Relaxed crystal structures

Li3TeF (Pm-3m), relaxed in r2SCAN:
{"group": "Pm-3m", "cell": {"a": 4.196}, "sites": [["Li", "3c", 0, 0.5, 0.5], ["F", "1b", 0.5, 0.5, 0.5], ["Te", "1a", 0, 0, 0]]}
